Relaxed crystal structures

Cu2InSe2S (Cc), relaxed in HSE06:
{"group": "Cc", "cell": {"a": 6.926, "b": 11.853, "c": 6.87, "beta": 109.74}, "sites": [["Cu", "4a", 0, 0.0726, 0], ["Cu", "4a", 0.0205, 0.2369, 0.5214], ["In", "4a", 0.0332, 0.4084, 0.0254], ["Se", "4a", 0.3786, 0.0927, 0.1228], ["Se", "4a", 0.3854, 0.2664, 0.6488], ["S", "4a", 0.4113, 0.4181, 0.1498]]}

Cu2InSe2S (P-3m1), relaxed in HSE06:
{"group": "P-3m1", "cell": {"a": 4.086, "c": 18.766}, "sites": [["Se", "2c", 0, 0, 0.0633], ["Cu", "2d", "1/3", "2/3", 0.0943], ["S", "2d", "1/3", "2/3", 0.2217], ["In", "2d", "2/3", "1/3", 0.2774], ["Se", "2d", "2/3", "1/3", 0.4133], ["Cu", "2d", "1/3", "2/3", 0.427]]}

Cu2AlSe2S (P-3m1), no spin, relaxed in HSE06:
{"group": "P-3m1", "cell": {"a": 3.96, "c": 18.061}, "sites": [["Se", "2c", 0, 0, 0.0657], ["Cu", "2d", "1/3", "2/3", 0.1014], ["S", "2d", "1/3", "2/3", 0.2338], ["Al", "2d", "2/3", "1/3", 0.2797], ["Se", "2d", "2/3", "1/3", 0.408], ["Cu", "2d", "1/3", "2/3", 0.443]]}

Cu2InSe2S (C2/m), relaxed in HSE06:
{"group": "C2/m", "cell": {"a": 14.087, "b": 8.171, "c": 18.585, "beta": 90.85}, "sites": [["Cu", "4i", 0.1591, 0, 0.1107], ["Cu", "4i", 0.1959, 0, 0.4247], ["Cu", "8j", 0.0636, 0.2473, 0.5488], ["Cu", "8j", 0.0805, 0.2392, 0.8932], ["Cu", "8j", 0.0934, 0.2434, 0.2718], ["In", "4i", 0.155, 0, 0.7294], ["In", "4i", 0.3178, 0, 0.5583], ["In", "4i", 0.3328, 0, 0.2712], ["In", "4i", 0.333, 0, 0.8934], ["Se", "4i", 0.0007, 0, 0.9353], ["Se", "4i", 0.1397, 0, 0.5907], ["Se", "4i", 0.3624, 0, 0.4117], ["Se", "4i", 0.4881, 0, 0.0644], ["Se", "8j", 0.098, 0.2353, 0.4082], ["Se", "8j", 0.2463, 0.2678, 0.9351], ["S", "4i", 0.1657, 0, 0.2321], ["S", "4i", 0.3307, 0, 0.7613], ["S", "8j", 0.0707, 0.2542, 0.7705]]}
